Relaxed point defects in Mo3As5Te2 (I4/mmm)

Each is one defect in a periodic cell, named by the atoms that it adds and removes. Nearby atoms may have rearranged, and its site needn't be the most stable one. Unless it was free, the lattice is the bulk crystal's, which may come from another functional.

One interstitial H atom (As40HMo24Te16, charge +1), loosely relaxed in r2SCAN+rVV10:
81
Lattice="0 9.1616 -8.9417 9.1616 0 -8.9417 -9.1616 0 -8.9417" pbc="T T T"
Mo 0.012 9.16 -23.838
Te 0.014 6.85 -22.347
Te -2.302 9.15 -22.345
H 1.321 4.529 -20.532
As -4.567 9.159 -20.11
As -0.196 4.585 -20.023
As -1.481 7.684 -19.301
As 1.52 7.653 -19.334
Mo -0.008 3.089 -17.86
Te 2.274 4.575 -17.865
Mo 0.012 6.075 -17.859
Te -4.567 6.901 -17.875
Te 4.598 6.895 -17.873
Mo -6.063 9.158 -17.877
Mo 3.098 9.152 -17.875
Te -2.268 4.588 -17.835
As -1.505 1.506 -16.404
As 1.505 1.493 -16.433
Mo -4.574 4.583 -16.374
Mo 4.592 4.583 -16.378
As 1.527 7.65 -16.404
As -7.64 7.656 -16.416
As -1.487 7.675 -16.43
As 7.68 7.67 -16.438
As 0.012 4.582 -15.629
As 4.592 9.156 -15.642
As -6.056 3.076 -14.85
As -3.059 3.07 -14.858
As 6.106 3.072 -14.864
As -6.075 6.109 -14.879
As 3.08 6.092 -14.862
As 3.101 3.093 -14.834
As -3.076 6.078 -14.834
As 6.089 6.074 -14.838
Te 2.328 0.011 -13.404
Mo -4.553 1.482 -13.408
Mo 4.6 1.496 -13.403
Te 0.017 2.316 -13.402
Mo -7.635 4.594 -13.422
Mo -1.481 4.574 -13.4
Mo 1.502 4.59 -13.4
Mo 7.697 4.573 -13.396
Te 0.005 6.848 -13.402
Mo -4.571 7.683 -13.409
Mo 4.583 7.667 -13.404
As -6.01 3.071 -11.979
As 3.093 3.087 -11.963
As -6.03 6.111 -11.953
As -3.066 6.084 -11.963
As 6.066 6.079 -11.967
Mo 0.013 0.001 -11.907
As -3.046 3.063 -11.937
As 6.086 3.064 -11.94
As 3.076 6.093 -11.938
As 4.595 0.005 -11.167
As 0.011 4.582 -11.166
As -7.662 1.493 -10.364
As -1.499 1.515 -10.395
As 1.505 1.496 -10.369
As 7.658 1.499 -10.387
Mo -4.561 4.582 -10.428
Mo 4.588 4.582 -10.422
As -1.482 7.668 -10.368
As 1.522 7.65 -10.394
Mo -3.079 0.013 -8.933
Mo 6.081 0.007 -8.932
Te -4.575 2.268 -8.931
Te 4.583 2.264 -8.932
Mo 0.002 3.091 -8.931
Te -2.252 4.588 -8.931
Te 2.274 4.575 -8.932
Mo 0.02 6.074 -8.931
As -1.498 1.511 -7.472
As 1.502 1.49 -7.5
As -4.569 0.008 -6.7
As 0.01 4.582 -6.698
Mo 0.013 0.002 -5.954
Te -2.302 0.002 -4.463
Te 2.328 0.004 -4.461
Te 0.025 2.313 -4.464
Mo 0.012 0.002 -2.965
